Relaxed surfaces of CsTe8Rh48 (P2/m)

Miller indices refer to the conventional cell with roughly a = 7.7 Å, b = 7.7 Å, c = 18.1 Å, beta = 96.1°. A slab's termination, or an adsorbate's site, needn't be the most stable one. Unless it was free, the lattice is the bulk crystal's, which may come from another functional.

A (001) slab (2 Cs, 96 Rh and 16 Te atoms), relaxed in r2SCAN+rVV10:
114
Lattice="7.6465 0 0 0 15.2867 0 0 0 34.4093" pbc="T T F"
Cs 0 0 8.304
Te 1.911 5.744 10.75
Te 5.736 5.744 10.75
Te 1.938 1.947 10.753
Te 5.708 1.947 10.753
Te 1.911 9.544 10.75
Te 5.736 9.544 10.75
Te 1.938 13.339 10.753
Te 5.709 13.339 10.753
Rh 1.91 0 12.476
Rh 5.737 0 12.476
Rh 0 1.912 12.491
Rh 3.823 1.915 12.52
Rh 1.912 3.837 12.504
Rh 5.735 3.837 12.504
Rh 0 5.736 12.512
Rh 3.823 5.739 12.51
Rh 1.911 7.644 12.505
Rh 5.736 7.644 12.505
Rh 3.823 9.549 12.51
Rh 0 9.551 12.513
Rh 1.912 11.45 12.506
Rh 5.735 11.45 12.506
Rh 0 13.374 12.492
Rh 3.823 13.371 12.52
Rh 0 -0.001 14.381
Rh 3.823 -0.001 14.387
Rh 1.908 1.907 14.381
Rh 5.739 1.907 14.381
Rh 0 3.823 14.389
Rh 3.823 3.828 14.393
Rh 1.912 5.733 14.393
Rh 5.734 5.733 14.393
Rh 0 7.644 14.394
Rh 3.823 7.644 14.393
Rh 1.912 9.554 14.394
Rh 5.734 9.554 14.394
Rh 0 11.463 14.392
Rh 3.823 11.459 14.396
Rh 1.908 13.379 14.381
Rh 5.738 13.379 14.381
Rh 1.911 -0.001 16.263
Rh 5.736 -0.001 16.263
Rh 0 1.91 16.254
Rh 3.823 1.911 16.252
Rh 1.911 3.821 16.267
Rh 5.735 3.821 16.267
Rh 0 5.734 16.262
Rh 3.823 5.735 16.262
Rh 1.912 7.644 16.274
Rh 5.734 7.644 16.274
Rh 0 9.554 16.265
Rh 3.823 9.553 16.266
Rh 1.912 11.467 16.27
Rh 5.735 11.467 16.27
Rh 0 13.375 16.256
Rh 3.823 13.374 16.255
Rh 0 0 18.145
Rh 3.823 0.001 18.143
Rh 1.912 1.91 18.136
Rh 5.734 1.91 18.136
Rh 0 3.82 18.148
Rh 3.823 3.819 18.147
Rh 1.911 5.733 18.142
Rh 5.735 5.733 18.142
Rh 1.911 9.556 18.146
Rh 5.736 9.556 18.146
Rh 1.912 13.374 18.139
Rh 5.735 13.374 18.139
Rh 0 7.644 18.155
Rh 3.823 7.643 18.157
Rh 0 11.466 18.153
Rh 3.823 11.467 18.155
Rh 1.912 0 20.015
Rh 5.734 0 20.015
Rh 0 1.91 20.015
Rh 3.823 1.91 20.016
Rh 1.912 3.821 20.016
Rh 5.734 3.821 20.016
Rh 0 5.731 20.02
Rh 3.823 5.726 20.016
Rh 1.908 7.647 20.028
Rh 5.739 7.647 20.028
Rh 0 9.555 20.029
Rh 3.823 9.555 20.023
Rh 1.908 11.462 20.028
Rh 5.738 11.462 20.028
Rh 0 13.378 20.018
Rh 3.823 13.382 20.014
Rh 0 0.003 21.897
Rh 3.823 0.005 21.899
Rh 1.911 1.91 21.904
Rh 5.736 1.91 21.904
Rh 0 3.818 21.898
Rh 3.823 3.816 21.9
Rh 1.912 5.717 21.905
Rh 5.735 5.717 21.905
Rh 0 7.642 21.918
Rh 3.823 7.639 21.889
Rh 1.91 9.555 21.934
Rh 5.737 9.555 21.934
Rh 0 11.467 21.918
Rh 3.823 11.47 21.889
Rh 1.912 13.391 21.903
Rh 5.735 13.391 21.903
Te 1.911 0.011 23.659
Te 5.736 0.011 23.659
Te 1.911 3.81 23.66
Te 5.736 3.81 23.66
Te 1.938 7.607 23.657
Te 5.708 7.607 23.657
Te 1.938 11.502 23.656
Te 5.709 11.502 23.656
Cs 0 9.554 26.105

A (001) slab (1 Cs, 48 Rh and 8 Te atoms), relaxed in r2SCAN+rVV10 with the first 32 atoms held:
57
Lattice="7.6434 0 0 0 7.6465 0 0 0 31.8469" pbc="T T F"
Rh 1.909 0 12.499
Rh 5.733 0 12.499
Rh 0 1.91 12.484
Rh 3.821 1.911 12.509
Rh 1.91 3.823 12.521
Rh 5.733 3.823 12.521
Rh 0 5.737 12.484
Rh 3.821 5.735 12.509
Rh 0 0 14.386
Rh 3.821 0 14.392
Rh 1.908 1.909 14.386
Rh 5.736 1.909 14.387
Rh 0 3.823 14.392
Rh 3.822 3.823 14.4
Rh 1.908 5.737 14.386
Rh 5.736 5.738 14.387
Rh 1.91 0 16.258
Rh 5.733 0 16.259
Rh 0 1.911 16.269
Rh 3.821 1.911 16.268
Rh 1.91 3.823 16.257
Rh 5.733 3.823 16.258
Rh 0 5.735 16.269
Rh 3.821 5.735 16.268
Rh 1.911 1.911 18.141
Rh 5.732 1.911 18.141
Rh 1.911 5.735 18.141
Rh 5.732 5.735 18.141
Rh -0.001 0 18.151
Rh 3.822 0 18.151
Rh -0.001 3.823 18.151
Rh 3.822 3.823 18.152
Cs 0 0 8.386
Te 1.939 1.94 10.754
Te 5.704 1.94 10.754
Te 1.939 5.707 10.754
Te 5.704 5.706 10.754
Rh 1.911 0 20.024
Rh 5.732 0 20.024
Rh 0 1.912 20.016
Rh 3.822 1.912 20.017
Rh 1.911 3.823 20.024
Rh 5.732 3.823 20.025
Rh 0 5.735 20.016
Rh 3.822 5.735 20.017
Rh 0 0 21.899
Rh 3.822 0 21.9
Rh 1.911 1.911 21.909
Rh 5.733 1.912 21.909
Rh 0 3.823 21.9
Rh 3.821 3.823 21.9
Rh 1.911 5.735 21.909
Rh 5.733 5.735 21.909
Te 0 1.912 23.659
Te 3.821 1.912 23.659
Te 0 5.735 23.659
Te 3.821 5.735 23.659

A (111) slab (3 Cs, 144 Rh and 24 Te atoms), relaxed in r2SCAN+rVV10:
171
Lattice="10.8116 0 0 -4.0569 19.254 0 0 0 31.0859" pbc="T T F"
Rh 1.399 2.427 8.215
Rh 4.006 2.434 8.213
Rh 6.807 2.443 8.213
Rh 9.413 2.42 8.215
Te 0.002 0.295 8.342
Te 5.409 0.314 8.341
Rh -1.357 9.685 8.54
Rh 4.066 9.686 8.54
Te -1.371 12.251 8.54
Te 4.07 12.251 8.541
Rh 1.357 9.698 8.617
Rh 6.762 9.714 8.631
Rh 0.002 7.597 9.18
Rh 2.704 7.587 9.181
Rh 5.411 7.594 9.178
Rh 8.107 7.586 9.179
Rh 1.363 5.398 9.682
Rh 4.045 5.408 9.676
Rh 6.769 5.397 9.681
Rh 9.454 5.409 9.676
Cs 6.758 15.136 9.786
Rh 0.001 3.246 10.2
Rh 2.704 3.229 10.234
Rh 5.405 3.245 10.202
Rh 8.114 3.229 10.234
Rh -0.015 11.08 10.386
Rh 2.719 11.085 10.39
Rh 5.401 11.102 10.419
Rh 8.115 11.108 10.423
Rh 1.351 0.945 10.508
Rh 4.061 0.943 10.498
Rh 6.758 0.949 10.506
Rh 9.468 0.939 10.501
Te -1.346 18.061 11.026
Te 4.048 18.061 11.026
Rh -1.35 8.863 11.064
Rh 1.351 8.89 11.071
Rh 4.054 8.864 11.063
Rh 6.756 8.888 11.062
Rh 0.005 6.62 11.628
Rh 2.703 6.624 11.634
Rh 5.409 6.619 11.627
Rh 8.109 6.622 11.632
Rh 1.35 4.379 12.164
Rh 4.063 4.389 12.154
Rh 6.756 4.376 12.163
Rh 9.47 4.389 12.154
Te 1.347 12.297 12.167
Te 6.753 12.273 12.285
Rh 0.002 2.107 12.571
Rh 2.709 2.107 12.594
Rh 5.407 2.107 12.572
Rh 8.115 2.108 12.595
Rh 5.403 10.121 12.979
Rh 8.116 10.119 12.979
Rh -0.004 10.153 12.983
Rh 2.711 10.151 12.982
Rh -2.704 19.098 13.004
Rh 0 19.097 13.01
Rh 2.704 19.097 13.007
Rh 5.408 19.099 13.007
Rh -1.349 7.881 13.548
Rh 1.358 7.883 13.55
Rh 4.051 7.881 13.548
Rh 6.764 7.865 13.549
Te 1.358 16.964 13.596
Te 6.763 16.961 13.602
Rh 0.004 5.644 14.11
Rh 2.706 5.636 14.108
Rh 5.405 5.642 14.108
Rh 8.114 5.632 14.108
Rh 4.058 3.329 14.549
Rh 9.463 3.332 14.549
Rh 1.358 3.339 14.565
Rh 6.761 3.338 14.565
Te -1.398 11.219 14.926
Te 4.106 11.219 14.926
Rh 2.71 1.036 15.014
Rh 5.414 1.038 15.005
Rh 8.112 1.037 15.014
Rh 0.009 1.051 15.004
Rh 0.003 9.099 15.532
Rh 2.704 9.108 15.532
Rh 5.413 9.074 15.539
Rh 8.106 9.081 15.54
Cs 1.355 13.562 15.543
Rh 5.416 18.044 15.546
Rh -2.702 18.051 15.547
Rh 0.007 18.016 15.554
Rh 2.708 18.026 15.554
Rh -1.344 6.834 16.072
Rh 1.354 6.832 16.081
Rh 4.058 6.835 16.072
Rh 6.759 6.82 16.082
Te -1.395 15.905 16.16
Te 4.109 15.905 16.16
Rh 0.007 4.533 16.521
Rh 2.71 4.542 16.537
Rh 5.41 4.532 16.521
Rh 8.116 4.539 16.537
Rh 1.363 2.228 16.978
Rh 4.062 2.235 16.978
Rh 6.764 2.227 16.976
Rh 9.466 2.238 16.978
Rh 0.004 0.005 17.537
Te 1.353 10.161 17.49
Te 6.759 10.164 17.484
Rh -1.34 19.243 17.538
Rh 1.353 19.242 17.536
Rh 4.06 19.244 17.538
Rh 0.007 8.028 18.078
Rh 2.711 8.028 18.076
Rh 5.415 8.027 18.082
Rh 8.115 8.026 18.079
Rh -2.692 17.004 18.107
Rh 0 16.974 18.104
Rh 2.715 16.972 18.103
Rh 5.406 17.006 18.107
Rh 1.361 5.763 18.514
Rh 4.059 5.763 18.492
Rh 6.766 5.763 18.515
Rh 9.465 5.763 18.491
Te 6.769 14.852 18.801
Rh 0.012 3.494 18.923
Rh 2.705 3.481 18.931
Rh 5.418 3.492 18.922
Rh 8.109 3.481 18.932
Te 1.364 14.828 18.919
Rh 4.065 1.247 19.452
Rh 9.471 1.249 19.454
Rh 1.359 1.252 19.459
Rh 6.763 1.251 19.458
Rh 1.36 18.235 20.015
Rh 6.766 18.237 20.024
Rh -1.343 18.261 20.023
Rh 4.061 18.261 20.022
Te -1.337 9.064 20.06
Te 4.057 9.064 20.06
Rh 0.01 6.922 20.58
Rh 2.707 6.928 20.588
Rh 5.417 6.926 20.578
Rh 8.112 6.932 20.585
Rh -2.69 16.022 20.667
Rh -0.008 16.04 20.696
Rh 2.726 16.045 20.7
Rh 5.408 16.017 20.663
Rh 1.363 4.626 20.883
Rh 4.064 4.641 20.852
Rh 6.767 4.624 20.886
Rh 9.465 4.642 20.852
Cs 6.764 11.988 21.3
Rh -0.001 2.474 21.405
Rh 2.723 2.463 21.41
Rh 5.405 2.473 21.404
Rh 8.125 2.462 21.41
Rh 1.357 0.277 21.908
Rh 4.064 0.283 21.904
Rh 6.766 0.274 21.906
Rh 9.472 0.285 21.907
Te -1.36 14.874 22.545
Te 4.082 14.874 22.546
Rh -1.355 17.439 22.546
Rh 1.354 17.426 22.469
Rh 4.068 17.439 22.545
Rh 6.76 17.411 22.455
Te 1.359 7.557 22.745
Te 6.766 7.576 22.744
Rh -0.039 5.428 22.872
Rh 2.762 5.437 22.873
Rh 5.369 5.443 22.871
Rh 8.167 5.451 22.871

A (11-1) slab (3 Cs, 144 Rh and 24 Te atoms), relaxed in r2SCAN+rVV10:
171
Lattice="10.8116 0 0 -4.0525 18.4795 0 0 0 31.467" pbc="T T F"
Te 6.765 14.95 7.808
Te 1.359 14.975 7.812
Rh 1.301 5.4 8.156
Rh 4.111 5.362 8.185
Rh 6.705 5.368 8.18
Rh 9.515 5.398 8.158
Rh -0.001 10.688 8.485
Rh 2.714 10.693 8.485
Rh 5.398 10.684 8.482
Rh 8.128 10.686 8.483
Rh 1.357 12.799 9.129
Rh 6.763 12.78 9.125
Rh 0.006 7.325 9.242
Rh 2.709 7.296 9.186
Rh 8.106 7.298 9.186
Rh -1.342 12.799 9.228
Rh 4.058 12.8 9.228
Rh 5.41 7.304 9.254
Te 2.665 3.773 9.547
Te 8.146 3.774 9.545
Cs 5.403 1.009 9.767
Rh -2.699 14.927 9.992
Rh 5.407 14.93 9.984
Rh -0.007 14.956 9.986
Rh 2.713 14.953 9.994
Rh -1.352 9.281 10.179
Rh 1.363 9.281 10.174
Rh 4.054 9.279 10.174
Rh 6.765 9.281 10.169
Te -1.394 17.024 10.73
Te 4.098 17.025 10.73
Rh 1.368 5.648 10.82
Rh 4.034 5.626 10.828
Rh 6.775 5.621 10.827
Rh 9.442 5.652 10.819
Rh 0.011 11.423 11.01
Rh 2.704 11.428 11.007
Rh 5.413 11.422 11.01
Rh 8.113 11.426 11.009
Rh 2.709 7.746 11.843
Rh 8.113 7.747 11.843
Rh -1.346 13.566 11.818
Rh 1.357 13.568 11.816
Rh 4.052 13.568 11.818
Rh 6.762 13.557 11.82
Rh 0.001 7.76 11.873
Rh 5.407 7.763 11.868
Te -0.003 4.227 12.469
Te 5.404 4.212 12.505
Rh -2.694 15.723 12.595
Rh 0.003 15.738 12.584
Rh 2.714 15.741 12.583
Rh 5.411 15.722 12.595
Rh 1.353 9.899 12.741
Rh 6.758 9.9 12.739
Rh -1.348 9.889 12.759
Rh 4.058 9.89 12.757
Rh 4.063 6.189 13.546
Rh 6.756 6.19 13.543
Te 6.767 17.748 13.479
Te 1.36 17.762 13.495
Rh -1.35 6.173 13.559
Rh 1.357 6.175 13.556
Rh 2.71 12.041 13.571
Rh 8.115 12.042 13.572
Rh 0.001 12.051 13.576
Rh 5.406 12.056 13.576
Rh -1.344 14.22 14.394
Rh 1.357 14.221 14.386
Rh 4.062 14.221 14.395
Rh 6.763 14.226 14.394
Rh 0.005 8.335 14.466
Rh 2.704 8.336 14.453
Rh 5.411 8.346 14.464
Rh 8.112 8.336 14.452
Rh -2.694 16.402 15.247
Rh 0.009 16.377 15.238
Rh 2.705 16.381 15.239
Rh 5.409 16.399 15.245
Te 2.749 4.824 15.289
Te 8.06 4.824 15.289
Rh -1.349 10.504 15.328
Rh 1.356 10.512 15.313
Rh 4.058 10.505 15.329
Rh 6.761 10.514 15.313
Cs 0.004 2.372 15.733
Rh -2.695 12.72 16.139
Rh 2.71 12.718 16.138
Rh -1.349 6.822 16.22
Rh 1.359 6.825 16.222
Rh 4.062 6.842 16.228
Rh 6.759 6.846 16.229
Rh 0.006 12.71 16.154
Rh 5.412 12.711 16.154
Te -1.292 18.399 16.178
Te 4.019 18.399 16.178
Rh -1.344 14.888 17.015
Rh 1.357 14.877 17.003
Rh 4.064 14.887 17.014
Rh 6.763 14.889 17.001
Rh 0.005 8.997 17.073
Rh 2.706 9.002 17.072
Rh 5.411 9.002 17.081
Rh 8.112 9.003 17.072
Rh -1.347 11.181 17.895
Rh 1.362 11.168 17.891
Rh 4.058 11.182 17.896
Rh 6.767 11.172 17.891
Rh -2.694 17.05 17.908
Rh 0.011 17.033 17.924
Rh 2.705 17.034 17.921
Rh 5.411 17.048 17.911
Te 0.001 5.475 17.988
Te 5.408 5.461 17.972
Rh -2.696 13.335 18.708
Rh 0.01 13.324 18.728
Rh 2.71 13.333 18.71
Rh 5.415 13.324 18.726
Rh -1.35 7.5 18.872
Rh 1.357 7.501 18.872
Rh 4.054 7.482 18.884
Rh 6.765 7.485 18.883
Te 0.012 0.517 18.998
Te 5.417 0.531 18.962
Rh 0.006 9.667 19.647
Rh 2.716 9.655 19.649
Rh 8.114 9.657 19.649
Rh -1.345 15.477 19.624
Rh 1.361 15.461 19.599
Rh 4.059 15.477 19.624
Rh 6.767 15.463 19.594
Rh 5.411 9.655 19.651
Rh -1.345 11.798 20.458
Rh 1.355 11.801 20.457
Rh 4.064 11.795 20.46
Rh 6.756 11.8 20.457
Rh -2.674 17.571 20.648
Rh -0.007 17.602 20.64
Rh 2.734 17.597 20.639
Rh 5.4 17.575 20.647
Te 2.67 6.199 20.737
Te 8.162 6.199 20.737
Rh -2.692 13.942 21.288
Rh 0.003 13.942 21.298
Rh 2.714 13.944 21.293
Rh 5.405 13.942 21.293
Rh -1.344 8.296 21.475
Rh 1.361 8.294 21.483
Rh 4.054 8.27 21.473
Rh 6.775 8.267 21.481
Cs 5.417 3.735 21.7
Te 2.674 0.969 21.922
Te 8.155 0.971 21.92
Rh 2.71 10.424 22.239
Rh 8.11 10.424 22.239
Rh 1.358 15.919 22.213
Rh 6.762 15.898 22.225
Rh 0.005 10.443 22.342
Rh 5.411 10.424 22.338
Rh -1.338 15.926 22.281
Rh 4.059 15.927 22.281
Rh -1.36 12.537 22.984
Rh 1.37 12.539 22.985
Rh 4.054 12.53 22.982
Rh 6.769 12.535 22.982
Rh -2.747 17.825 23.309
Rh 5.467 17.823 23.311
Rh 0.063 17.855 23.287
Rh 2.657 17.861 23.282
Te 5.408 8.248 23.655
Te 0.003 8.274 23.659

A (010) slab (2 Cs, 96 Rh and 16 Te atoms), relaxed in r2SCAN+rVV10 with the first 57 atoms held:
114
Lattice="7.6434 0 0 1.9111 18.0293 0 0 0 29.7843" pbc="T T F"
Cs 0 0 12.013
Rh 1.91 4.309 12.013
Rh 5.734 4.309 12.013
Rh 3.822 6.202 12.013
Rh 7.643 6.196 12.013
Rh 1.91 8.069 12.013
Rh 5.733 8.068 12.013
Rh 3.821 9.961 12.013
Rh 7.644 9.961 12.013
Rh 1.911 11.833 12.013
Rh 5.733 11.827 12.013
Rh 3.82 13.721 12.013
Rh 7.644 13.72 12.013
Te 1.934 2.562 13.948
Te 5.709 2.562 13.948
Rh 3.822 4.319 13.925
Rh 7.644 4.294 13.923
Rh 1.907 6.197 13.922
Rh 5.736 6.196 13.922
Rh 3.822 8.078 13.925
Rh 7.643 8.079 13.924
Rh 1.911 9.951 13.924
Rh 5.732 9.951 13.925
Rh 3.819 11.833 13.922
Rh 7.647 11.833 13.922
Rh 1.911 13.735 13.923
Rh 5.733 13.71 13.925
Te 3.845 15.467 13.948
Te 7.62 15.467 13.948
Rh 1.911 4.331 15.836
Rh 5.734 4.331 15.836
Rh 3.822 6.21 15.836
Rh 7.643 6.202 15.836
Rh 1.91 8.068 15.836
Rh 5.733 8.067 15.836
Rh 3.821 9.962 15.836
Rh 7.644 9.961 15.836
Rh 1.911 11.828 15.836
Rh 5.733 11.82 15.836
Rh 3.821 13.698 15.836
Rh 7.644 13.698 15.836
Te 1.934 2.562 17.725
Te 5.709 2.562 17.725
Rh 3.822 4.319 17.748
Rh 3.822 8.078 17.748
Rh 7.643 8.079 17.748
Rh 1.911 9.951 17.748
Rh 5.732 9.951 17.748
Rh 5.733 13.71 17.748
Te 3.845 15.467 17.725
Te 7.62 15.467 17.725
Rh 7.644 4.294 17.75
Rh 1.907 6.197 17.751
Rh 5.736 6.196 17.751
Rh 3.819 11.833 17.751
Rh 7.647 11.833 17.751
Rh 1.911 13.735 17.75
Rh 1.909 4.613 8.123
Rh 5.735 4.613 8.123
Rh 3.82 13.416 8.123
Rh 7.646 13.416 8.123
Rh 3.822 6.307 8.29
Rh 7.644 6.305 8.295
Rh 1.91 8.081 8.289
Rh 5.733 8.081 8.288
Rh 3.821 9.949 8.288
Rh 7.644 9.948 8.289
Rh 1.911 11.725 8.295
Rh 5.733 11.722 8.29
Te 1.921 2.67 9.843
Te 5.723 2.67 9.842
Te 3.832 15.359 9.842
Te 7.633 15.359 9.843
Rh 3.822 4.345 10.042
Rh 7.644 4.333 10.043
Rh 1.911 13.697 10.043
Rh 5.733 13.684 10.042
Rh 1.911 6.228 10.13
Rh 5.733 6.228 10.129
Rh 3.822 8.111 10.146
Rh 7.643 8.111 10.147
Rh 1.911 9.918 10.147
Rh 5.732 9.918 10.146
Rh 3.821 11.802 10.129
Rh 7.644 11.801 10.13
Rh 3.822 6.184 19.644
Rh 7.643 6.178 19.64
Rh 1.911 8.066 19.617
Rh 5.732 8.066 19.619
Rh 3.822 9.963 19.619
Rh 7.643 9.963 19.617
Rh 5.732 11.845 19.644
Rh 1.911 11.851 19.64
Rh 1.912 4.28 19.724
Rh 5.732 4.279 19.724
Rh 3.823 13.75 19.724
Rh 7.642 13.75 19.724
Cs 0 0 20.178
Rh 3.821 8.102 21.433
Rh 7.644 8.103 21.432
Rh 1.911 9.926 21.432
Rh 5.733 9.927 21.433
Rh 1.905 6.287 21.491
Rh 5.739 6.286 21.492
Rh 3.815 11.743 21.492
Rh 7.65 11.742 21.491
Rh 3.821 4.539 21.599
Rh 7.644 4.517 21.587
Rh 1.91 13.513 21.587
Rh 5.733 13.491 21.599
Te 1.922 2.926 22.01
Te 5.722 2.928 22.012
Te 3.832 15.101 22.012
Te 7.633 15.103 22.01

A (111) slab (3 Cs, 144 Rh and 24 Te atoms), relaxed in r2SCAN+rVV10 with the first 81 atoms held:
171
Lattice="10.8116 0 0 -4.0569 19.254 0 0 0 32.2796" pbc="T T F"
Rh 1.354 6.131 12.643
Rh 4.056 6.142 12.648
Rh 6.759 6.132 12.645
Rh 9.462 6.142 12.647
Rh 0.002 3.917 13.257
Rh 2.709 3.905 13.252
Rh 5.408 3.905 13.253
Rh 8.106 3.905 13.253
Rh 0.001 11.889 13.358
Rh 2.704 11.878 13.354
Rh 5.408 11.913 13.369
Rh 8.109 11.899 13.363
Rh 6.759 1.65 13.849
Rh 1.355 1.673 13.859
Rh 4.058 1.664 13.855
Rh 9.463 1.684 13.864
Rh 1.353 9.645 13.961
Rh -1.354 9.658 13.966
Rh 4.061 9.657 13.964
Rh 6.759 9.657 13.965
Te 1.352 18.796 14.539
Te 6.758 18.819 14.477
Rh 0.002 7.431 14.575
Rh 2.705 7.42 14.571
Rh 5.408 7.43 14.573
Rh 8.111 7.421 14.569
Rh 1.355 5.193 15.178
Rh 4.058 5.184 15.174
Rh 6.759 5.193 15.179
Rh 9.463 5.183 15.175
Te -1.317 13.06 15.24
Te 4.023 13.06 15.241
Rh 0.003 2.955 15.788
Rh 2.706 2.962 15.786
Rh 5.41 2.957 15.779
Rh 8.112 2.961 15.785
Rh 0.002 10.93 15.886
Rh 2.705 10.941 15.89
Rh 5.409 10.951 15.892
Rh 8.109 10.965 15.897
Cs 6.759 15.46 16.14
Rh 1.355 0.715 16.387
Rh 4.058 0.725 16.39
Rh 6.762 0.736 16.394
Rh 9.466 0.7 16.382
Rh -1.348 8.704 16.494
Rh 1.354 8.708 16.5
Rh 4.057 8.703 16.494
Rh 6.761 8.71 16.492
Te -1.317 17.859 17.039
Te 4.023 17.859 17.039
Rh 0.004 6.472 17.101
Rh 2.706 6.482 17.105
Rh 5.409 6.472 17.101
Rh 8.112 6.482 17.104
Rh 1.355 4.235 17.706
Rh 4.058 4.245 17.709
Rh 6.762 4.234 17.705
Rh 9.464 4.245 17.71
Te 1.355 12.123 17.741
Te 6.76 12.1 17.802
Rh 0.004 2.008 18.315
Rh 2.703 2.008 18.315
Rh 5.41 2.02 18.319
Rh 8.117 2.008 18.314
Rh 0.005 10.015 18.431
Rh 2.705 10.002 18.425
Rh 5.409 9.992 18.42
Rh 8.112 9.981 18.416
Rh -2.702 19.007 18.911
Rh 0.002 19.041 18.926
Rh 2.706 19.03 18.921
Rh 5.409 19.02 18.916
Rh 6.761 7.748 19.022
Rh -1.343 7.76 19.026
Rh 1.356 7.76 19.027
Rh 4.054 7.76 19.028
Rh 0.005 5.533 19.635
Rh 2.707 5.523 19.631
Rh 5.41 5.534 19.637
Rh 8.113 5.523 19.633
Cs 1.362 14.226 7.774
Rh 0.001 5.878 8.341
Rh 2.7 5.939 8.313
Rh 5.406 5.878 8.34
Rh 8.105 5.938 8.312
Te -1.34 11.351 8.396
Te 4.084 11.354 8.399
Rh 1.381 3.77 8.798
Rh 4.02 3.771 8.795
Rh 6.787 3.772 8.796
Rh 9.427 3.771 8.797
Te -0.001 1.622 9.259
Te 5.406 1.622 9.254
Rh -0.002 9.394 9.603
Rh 2.705 9.405 9.611
Rh 5.407 9.388 9.604
Rh 8.108 9.399 9.611
Rh -1.361 7.2 10.128
Rh 1.361 7.205 10.129
Rh 4.045 7.199 10.128
Rh 6.766 7.201 10.13
Rh 2.696 12.333 10.426
Rh 8.095 12.342 10.41
Rh -0.018 12.368 10.462
Rh 5.393 12.381 10.454
Rh -0.001 4.919 10.748
Rh 2.709 4.932 10.725
Rh 5.404 4.917 10.747
Rh 8.113 4.932 10.725
Rh 1.346 2.645 11.303
Rh 4.06 2.639 11.295
Rh 6.752 2.641 11.3
Rh 9.467 2.644 11.299
Rh -1.358 10.524 11.557
Rh 1.342 10.512 11.554
Rh 4.067 10.523 11.557
Rh 6.749 10.525 11.552
Te 2.704 0.545 11.932
Te 8.113 0.545 11.931
Rh 0.005 8.326 12.086
Rh 2.699 8.338 12.098
Rh 5.417 8.328 12.087
Rh 8.098 8.339 12.1
Te 1.365 13.833 12.094
Te 6.775 13.841 12.098
Rh 1.346 3.337 20.192
Rh 4.064 3.328 20.182
Rh 6.759 3.339 20.194
Rh 9.477 3.327 20.18
Te 1.341 17.086 20.186
Te 6.743 17.078 20.181
Te -1.35 11.12 20.349
Te 4.06 11.12 20.347
Rh 0.014 1.14 20.728
Rh 2.697 1.142 20.723
Rh 8.121 1.141 20.723
Rh 5.421 1.154 20.726
Rh 0.011 9.024 20.979
Rh 2.703 9.026 20.984
Rh 5.418 9.02 20.976
Rh 8.108 9.021 20.981
Rh 1.36 6.748 21.532
Rh 6.765 6.747 21.532
Rh -1.35 6.733 21.555
Rh 4.054 6.733 21.555
Rh -2.686 18.539 21.826
Rh 2.725 18.551 21.818
Rh 0.01 18.586 21.853
Rh 5.423 18.577 21.869
Rh -0.003 4.464 22.15
Rh 2.718 4.466 22.151
Rh 5.403 4.46 22.151
Rh 8.124 4.466 22.152
Rh 1.357 2.277 22.676
Rh 4.058 2.26 22.669
Rh 6.765 2.271 22.676
Rh 9.467 2.266 22.669
Te 1.358 10.043 23.026
Te 6.764 10.043 23.02
Rh -0.023 7.893 23.483
Rh 2.743 7.895 23.485
Rh 5.383 7.895 23.481
Rh 8.148 7.894 23.483
Te 2.68 0.311 23.881
Te 8.104 0.314 23.883
Rh 1.358 5.787 23.939
Rh 6.763 5.787 23.938
Rh 4.064 5.726 23.966
Rh 9.47 5.727 23.968
Cs 1.345 16.693 24.506
